Relaxed structures: P63/mmc Ti(0001) on F-43m CuI(111)B

9 cells of Ti(0001) on 4 of CuI(111)B, with [2-1-10] along [10-1]; the film is strained by −3.7% and −3.7% in the plane and +2.4% along its normal. The learned potential PET-MAD placed the film on the substrate, for up to three pairs of terminations. DFT then relaxed up to 6 Å on each side of the interface, with the rest of the substrate held and the rest of the film rigid, and the same atoms of each slab alone.

The interface (Cu28I28Ti45), relaxed in r2SCAN+rVV10:
101
Lattice="8.4643 0 0 4.2321 7.3303 0 0 0 50.4" pbc="T T F"
I 8.477 0.354 7.654
Cu 8.45 0.759 10.072
I 4.232 5.561 10.956
I 8.468 5.685 11.013
I 2.073 1.968 11.1
I 6.387 1.98 11.11
Cu 4.234 0.78 11.946
Cu 10.565 4.437 11.921
Cu 6.373 4.451 11.946
Cu 4.234 4.812 13.415
Cu 2.168 1.164 13.53
Cu 6.297 1.161 13.533
Cu 8.47 4.799 13.467
I 4.232 2.443 14.567
I 8.464 2.443 14.567
I 6.348 6.109 14.567
I 10.58 6.109 14.567
Cu 4.232 2.443 17.158
Cu 8.464 2.443 17.158
Cu 6.348 6.109 17.158
Cu 10.58 6.109 17.158
I 0 0 18.022
I 4.232 0 18.022
I 2.116 3.665 18.022
I 6.348 3.665 18.022
Cu 0 0 20.614
Cu 4.232 0 20.614
Cu 2.116 3.665 20.614
Cu 6.348 3.665 20.614
I 2.116 1.222 21.478
I 6.348 1.222 21.478
I 4.232 4.887 21.478
I 8.464 4.887 21.478
Cu 2.116 1.222 24.069
Cu 6.348 1.222 24.069
Cu 4.232 4.887 24.069
Cu 8.464 4.887 24.069
I 4.232 2.443 24.933
I 8.464 2.443 24.933
I 6.348 6.109 24.933
I 10.58 6.109 24.933
Cu 4.25 2.436 27.503
Cu 8.441 2.437 27.502
Cu 6.348 6.128 27.523
Cu 10.582 6.122 27.591
I 6.343 3.675 28.282
I 0.047 0.039 28.444
I 4.179 0.038 28.442
I 2.111 3.597 28.351
I 6.345 1.167 31.249
I 4.113 4.763 31.198
I 8.574 4.765 31.201
Cu 2.1 2.784 31.324
Cu 0.667 0.815 31.356
Cu 3.552 0.828 31.364
Cu 6.347 6.231 31.497
Ti 6.338 3.596 33.054
Ti 10.583 5.982 33.197
Ti 2.11 1.053 33.477
Ti 3.522 3.403 33.533
Ti 9.171 3.416 33.543
Ti 4.887 1.155 33.614
Ti 7.807 1.154 33.613
Ti 7.758 6.049 33.603
Ti 4.934 6.053 33.595
Ti 6.355 2.023 35.695
Ti 4.991 4.315 35.659
Ti 7.715 4.313 35.673
Ti 10.591 4.432 35.666
Ti 9.242 6.794 35.749
Ti 11.938 6.798 35.762
Ti 3.488 1.891 35.873
Ti 9.222 1.896 35.868
Ti 6.354 6.82 35.866
Ti 2.11 1.088 38.192
Ti 4.931 1.088 38.192
Ti 7.752 1.088 38.192
Ti 3.52 3.531 38.192
Ti 6.342 3.531 38.192
Ti 9.163 3.531 38.192
Ti 4.931 5.974 38.192
Ti 7.752 5.974 38.192
Ti 10.574 5.974 38.192
Ti 3.518 1.9 40.593
Ti 6.34 1.9 40.593
Ti 9.161 1.9 40.593
Ti 4.929 4.343 40.593
Ti 7.75 4.343 40.593
Ti 10.572 4.343 40.593
Ti 6.34 6.787 40.593
Ti 9.161 6.787 40.593
Ti 11.982 6.787 40.593
Ti 2.101 1.086 42.819
Ti 4.922 1.086 42.819
Ti 7.744 1.086 42.819
Ti 3.512 3.53 42.819
Ti 6.333 3.53 42.819
Ti 9.155 3.53 42.819
Ti 4.922 5.973 42.819
Ti 7.744 5.973 42.819
Ti 10.565 5.973 42.819

The strained slab of P63/mmc Ti(0001) alone (Ti45), relaxed in r2SCAN+rVV10:
45
Lattice="8.4643 0 0 4.2321 7.3303 0 0 0 22.4" pbc="T T F"
Ti 2.136 1.105 6.543
Ti 4.959 1.102 6.546
Ti 7.78 1.103 6.545
Ti 3.547 3.547 6.544
Ti 6.368 3.547 6.544
Ti 9.19 3.547 6.545
Ti 4.959 5.99 6.546
Ti 7.78 5.991 6.545
Ti 10.601 5.99 6.544
Ti 3.543 1.915 8.763
Ti 6.365 1.915 8.764
Ti 9.186 1.915 8.765
Ti 4.954 4.358 8.765
Ti 7.775 4.359 8.764
Ti 10.597 4.358 8.764
Ti 6.365 6.803 8.764
Ti 9.187 6.801 8.766
Ti 12.007 6.801 8.764
Ti 2.119 1.091 11.199
Ti 4.94 1.091 11.199
Ti 7.761 1.091 11.199
Ti 3.529 3.534 11.199
Ti 6.351 3.534 11.199
Ti 9.172 3.534 11.199
Ti 4.94 5.978 11.199
Ti 7.761 5.978 11.199
Ti 10.583 5.978 11.199
Ti 3.527 1.903 13.6
Ti 6.349 1.903 13.6
Ti 9.17 1.903 13.6
Ti 4.938 4.347 13.6
Ti 7.76 4.347 13.6
Ti 10.581 4.347 13.6
Ti 6.349 6.79 13.6
Ti 9.17 6.79 13.6
Ti 11.992 6.79 13.6
Ti 2.11 1.09 15.826
Ti 4.932 1.09 15.826
Ti 7.753 1.09 15.826
Ti 3.521 3.533 15.826
Ti 6.342 3.533 15.826
Ti 9.164 3.533 15.826
Ti 4.932 5.977 15.826
Ti 7.753 5.977 15.826
Ti 10.575 5.977 15.826

The interface (Cu28I28Ti45), relaxed in r2SCAN+rVV10:
101
Lattice="8.4643 0 0 4.2321 7.3303 0 0 0 48" pbc="T T F"
I 8.103 0.19 7.393
I 3.913 0.257 7.357
I 10.431 3.732 7.385
I 5.96 3.794 7.351
Cu 6.053 6.266 7.946
Cu 8.178 2.758 7.982
Cu 10.143 6.17 7.988
Cu 6.456 3.603 9.837
Cu 8.577 7.266 9.842
Cu 10.546 3.689 9.928
Cu 4.387 7.247 9.903
I 2.175 1.228 10.911
I 6.403 1.192 10.908
I 4.257 4.837 10.91
I 8.447 4.895 10.924
Cu 2.116 1.222 13.494
Cu 6.348 1.222 13.494
Cu 4.232 4.887 13.494
Cu 8.464 4.887 13.494
I 4.232 2.443 14.358
I 8.464 2.443 14.358
I 6.348 6.109 14.358
I 10.58 6.109 14.358
Cu 4.232 2.443 16.95
Cu 8.464 2.443 16.95
Cu 6.348 6.109 16.95
Cu 10.58 6.109 16.95
I 0 0 17.814
I 4.232 0 17.814
I 2.116 3.665 17.814
I 6.348 3.665 17.814
Cu 0 0 20.405
Cu 4.232 0 20.405
Cu 2.116 3.665 20.405
Cu 6.348 3.665 20.405
I 2.116 1.222 21.269
I 6.348 1.222 21.269
I 4.232 4.887 21.269
I 8.464 4.887 21.269
Cu 2.116 1.222 23.861
Cu 6.348 1.222 23.861
Cu 4.232 4.887 23.861
Cu 8.464 4.887 23.861
I 4.206 2.428 24.741
I 8.488 2.412 24.666
I 6.332 6.143 24.663
I 10.588 6.109 24.817
Cu 6.226 6.31 27.248
Cu 8.588 2.247 27.252
Cu 4.253 2.447 27.468
Cu 10.626 6.114 27.478
I 6.487 3.745 27.58
I 10.537 3.617 28.242
I 8.412 7.295 28.2
I 4.23 7.329 28.531
Cu 5.42 3.027 29.734
Ti 3.174 1.84 31.048
Ti 8.658 6.685 31.014
Ti 10.091 4.199 31.05
Ti 8.691 1.833 31.379
Ti 7.274 4.215 31.38
Ti 11.345 6.561 31.376
Ti 5.93 6.682 31.38
Ti 5.801 1.654 31.731
Ti 4.338 4.188 31.666
Ti 0.185 0.133 33.512
Ti 3.141 0.215 33.529
Ti 1.732 2.619 33.521
Ti 8.725 5.056 33.542
Ti 7.336 2.638 33.708
Ti 5.92 5.061 33.676
Ti 5.874 0.067 33.792
Ti 4.457 2.602 33.831
Ti 3.005 5.051 33.777
Ti 3.047 1.77 36.098
Ti 5.869 1.77 36.098
Ti 8.69 1.77 36.098
Ti 4.458 4.213 36.098
Ti 7.279 4.213 36.098
Ti 10.101 4.213 36.098
Ti 5.869 6.657 36.098
Ti 8.69 6.657 36.098
Ti 11.512 6.657 36.098
Ti 0.224 0.139 38.499
Ti 3.046 0.139 38.499
Ti 5.867 0.139 38.499
Ti 1.635 2.583 38.499
Ti 4.456 2.583 38.499
Ti 7.278 2.583 38.499
Ti 3.046 5.026 38.499
Ti 5.867 5.026 38.499
Ti 8.688 5.026 38.499
Ti 3.039 1.769 40.725
Ti 5.86 1.769 40.725
Ti 8.682 1.769 40.725
Ti 4.45 4.212 40.725
Ti 7.271 4.212 40.725
Ti 10.093 4.212 40.725
Ti 5.86 6.656 40.725
Ti 8.682 6.656 40.725
Ti 11.503 6.656 40.725
